Relaxed structures from a DFT study of gaseous MnCl(CO)5; name: pentacarbonylchloromanganese

They can include metastable forms and fragments. An ion may have rearranged or come apart. Learned potentials proposed many of the starting structures.

The neutral form of MnCl(CO)5 (5 C, 1 Cl, 1 Mn and 5 O atoms, singlet), relaxed in ωB97X-D3(BJ):
12
pbc="F F F"
Mn -0.041 -0.042 -0.011
Cl -1.662 -1.686 -0.457
C 1.062 -1.029 -1.178
O 1.691 -1.651 -1.88
C 1.216 1.234 0.328
O 2.001 2.031 0.535
C -1.348 0.736 1.103
O -2.158 1.169 1.761
C 0.489 -1.156 1.414
O 0.775 -1.85 2.257
C -0.777 0.867 -1.491
O -1.249 1.377 -2.381

The cation of MnCl(CO)5 (5 C, 1 Cl, 1 Mn and 5 O atoms, charge +1, doublet), relaxed in ωB97X-D3(BJ):
12
pbc="F F F"
Mn -0.1 0.068 -0.011
Cl -1.917 1.316 -0.227
C 0.87 1.738 0.346
O 1.364 2.725 0.53
C -0.616 -0.164 1.87
O -0.971 -0.265 2.926
C -1.252 -1.477 -0.39
O -1.966 -2.313 -0.597
C 1.527 -1.049 0.179
O 2.444 -1.681 0.28
C 0.238 0.426 -1.913
O 0.38 0.678 -2.993

The anion of MnCl(CO)5 (5 C, 1 Cl, 1 Mn and 5 O atoms, charge -1, doublet), relaxed in ωB97X-D3(BJ):
12
pbc="F F F"
Mn 0.058 0.057 0.017
Cl -1.929 -1.956 -0.554
C 1.04 -0.99 -1.151
O 1.67 -1.618 -1.868
C 1.291 1.312 0.358
O 2.084 2.121 0.577
C -1.312 0.708 1.079
O -2.138 1.134 1.743
C 0.478 -1.135 1.369
O 0.76 -1.851 2.213
C -0.758 0.852 -1.443
O -1.243 1.367 -2.34
